Relaxed point defects in SnGeTe2 (Pm)

Each is one defect in a periodic cell, named by the atoms that it adds and removes. Nearby atoms may have rearranged, and its site needn't be the most stable one. Unless it was free, the lattice is the bulk crystal's, which may come from another functional.

One interstitial H atom (Ge8HSn8Te16), relaxed in r2SCAN+rVV10 with the lattice free:
33
Lattice="0.294 -8.7021 -6.2426 -0.241 -8.6774 6.2083 -8.6982 0.0139 -6.2764" pbc="T T T"
Te -8.242 -8.682 -9.515
Ge -6.43 -10.846 -9.312
Ge -6.386 -6.559 -9.294
Te -6.249 -10.85 -6.498
Te -6.243 -6.514 -6.47
Sn -8.631 -13.019 -6.327
Sn -8.633 -8.669 -6.321
Sn -4.128 -8.711 -6.286
Sn -8.622 -4.357 -6.268
Te -4.375 -17.012 -3.282
Te -8.543 -13.002 -3.29
Te -4.054 -12.933 -3.265
Te -8.555 -8.673 -3.289
Te -4.006 -4.379 -3.251
Te -8.566 -4.311 -3.261
Te -4.085 -8.678 -3.243
Ge -2.288 -15.101 -3.074
Ge -6.709 -10.806 -3.08
Ge -6.718 -6.525 -3.1
Ge -2.19 -10.837 -3.034
Ge -2.217 -6.556 -3.043
Ge -1.957 -2.518 -3.019
Te -2.05 -15.177 -0.254
Te -6.544 -10.824 -0.264
Te -6.534 -6.49 -0.303
Te -2.029 -2.19 -0.251
Te -2.019 -10.853 -0.226
Te -2.047 -6.515 -0.224
Sn -4.415 -13.014 -0.077
Sn -8.914 -8.653 -0.107
Sn -4.453 -8.652 -0.051
Sn -4.434 -4.319 -0.074
H -3.166 -9.882 2.926
